Relaxed structures from a DFT study of interstitial H in amorphous Ga-Zn oxide (Ga:Zn = 2:1)

They can include metastable forms and reference structures, such as a clean host or a free molecule. Learned potentials proposed many of the starting structures, and made any amorphous part.

A periodic cell (Ga48HO96Zn24, charge -1), relaxed in HSE06:
169
Lattice="12.9038 0 0 0 12.9038 0 0 0 12.9038" pbc="T T T"
O 10.955 2.634 0.017
Zn 10.1 9.093 0.006
O 6.692 6.256 0.079
O 9.037 0.196 0.198
Ga 5.633 2.622 0.177
Zn 2.544 4.667 0.226
O 9.443 5.048 0.236
O 5.792 0.662 0.321
Ga 9.2 3.211 0.306
Ga 12.192 10.911 0.329
O 0.88 3.612 0.498
Ga 4.796 9.297 0.504
O 4.313 11.038 0.569
O 3.821 3.069 0.749
O 1.762 0.762 1.066
O 11.537 12.533 1.109
O 9.133 10.382 1.222
O 11.937 6.013 1.308
O 6.433 8.921 1.324
O 11.701 9.426 1.315
Ga 1.881 7.663 1.573
O 3.658 8.312 1.617
Ga 9.699 12.074 1.586
Ga 5.263 12.226 1.62
Ga 7.027 7.162 1.699
O 8.849 7.177 1.651
O 2.009 5.841 1.793
Ga 10.151 5.899 1.833
Zn 12.837 0.902 1.99
O 9.01 2.677 2.026
O 5.991 2.937 2.053
Zn 0.27 4.595 2.093
Ga 7.609 10.113 2.117
O 6.773 11.674 2.402
Ga 4.218 3.261 2.536
Ga 2.49 0.554 2.744
O 12.451 2.63 2.908
O 1.005 8.542 2.939
Ga 12.131 9.084 3.025
O 4.005 12.465 2.986
Ga 7.536 2.927 3.066
O 5.937 6.915 3.125
Zn 10.54 2.811 3.272
O 10.35 4.843 3.31
Ga 4.516 8.053 3.279
O 9.524 12.295 3.366
O 0.892 12.884 3.446
O 3.064 2.188 3.487
O 4.169 4.663 3.629
O 10.967 7.802 3.718
Zn 2.476 5.577 3.825
O 8.044 9.335 3.798
O 7.611 4.543 3.923
O 5.008 9.678 4.017
O 0.658 4.816 4.058
O 11.948 10.568 4.143
O 7.553 1.464 4.214
Zn 5.85 5.293 4.346
O 3.135 7.398 4.285
Ga 9.431 0.995 4.4
Zn 3.762 11.191 4.52
H 7.203 12.06 4.526
Ga 0.211 3.089 4.595
Ga 9.427 8.271 4.606
Zn 12.197 6.345 4.688
O 1.871 10.613 4.746
Zn 10.167 11.075 4.737
Ga 9.254 5.131 4.82
Ga 1.764 8.713 4.822
Ga 0.376 11.716 4.752
Ga 6.604 9.816 4.897
O 8.5 6.809 5.098
O 7.083 11.548 5.346
Ga 3.051 2.42 5.387
O 0.6 7.462 5.438
O 1.32 1.873 5.469
Zn 6.265 1.789 5.559
O 4.372 1.303 5.867
O 10.896 5.615 5.854
O 9.781 9.523 5.979
O 9.535 12.58 5.97
O 12.12 2.962 6.141
O 5.241 6.164 6.087
O 6.229 3.589 6.207
O 9.193 3.751 6.202
O 3.015 4.054 6.206
O 12.477 12.635 6.204
Zn 7.021 6.904 6.319
Zn 3.658 7.173 6.388
O 6.582 8.795 6.402
O 2.825 8.889 6.448
O 4.325 11.425 6.443
Ga 10.92 4.118 6.894
Ga 0.21 1.406 6.958
Ga 7.895 12.314 7.005
Zn 4.814 4.479 7.079
Ga 4.852 0.122 7.214
O 6.628 0.704 7.165
Ga 7.684 3.914 7.214
Zn 0.651 7.406 7.396
O 12.526 9.062 7.43
Ga 10.798 12.689 7.376
Ga 10.779 9.445 7.519
Ga 3.317 10.266 7.476
O 2.355 6.506 7.642
O 7.574 5.698 7.739
Ga 2.329 4.735 7.822
O 11.496 1.333 8.048
Ga 6.342 9.38 8.088
O 7.07 11.057 8.182
O 1.414 1.235 8.348
O 11.133 11.137 8.335
O 9.023 0.079 8.418
O 2.05 11.137 8.433
O 0.806 4.124 8.543
Zn 0.346 10.4 8.569
O 10.872 4.294 8.729
O 4.588 9.399 8.666
O 7.782 3.097 8.82
O 3.86 4.175 8.765
O 4.347 0.216 8.922
O 12.517 6.722 9.002
O 10.205 8.589 9.114
O 7.275 8.212 9.22
Zn 2.448 12.799 9.317
Ga 8.29 1.447 9.38
Ga 7.185 6.301 9.39
Ga 12.422 4.983 9.523
Zn 1.446 2.597 9.661
Ga 11.319 1.648 9.829
Zn 9.252 4.074 9.819
Ga 11.769 8.041 10.007
Ga 7.16 11.539 10.009
O 5.64 5.87 10.168
Ga 8.719 8.876 10.222
O 0.203 9.292 10.211
Zn 10.553 11.381 10.29
O 9.645 2.22 10.417
O 8.705 10.683 10.404
O 8.533 5.707 10.507
Ga 4.502 9.679 10.506
O 7.213 0.433 10.576
Zn 4.698 1.006 10.6
O 12.578 2.726 10.567
Ga 4.087 4.108 10.594
O 11.462 0.104 10.765
O 5.75 10.904 10.885
O 2.49 3.224 11.1
O 5.22 2.745 11.247
O 2.879 10.036 11.18
O 2.928 0.345 11.273
O 12.472 5.2 11.413
O 11.223 7.647 11.714
Ga 1.27 9.341 11.672
Ga 5.252 6.543 11.802
O 4.9 8.351 11.817
O 3.831 5.421 11.941
O 8.628 8.157 11.888
O 11.032 10.512 11.911
Ga 12.427 3.516 12.211
Ga 8.471 6.358 12.242
Zn 10.819 0.729 12.418
Ga 7.483 0.765 12.419
Zn 2.734 11.719 12.421
Zn 2.42 1.894 12.546
O 7.569 2.627 12.542
Ga 12.453 6.678 12.58
O 1.117 7.764 12.742
O 1.042 10.771 12.836
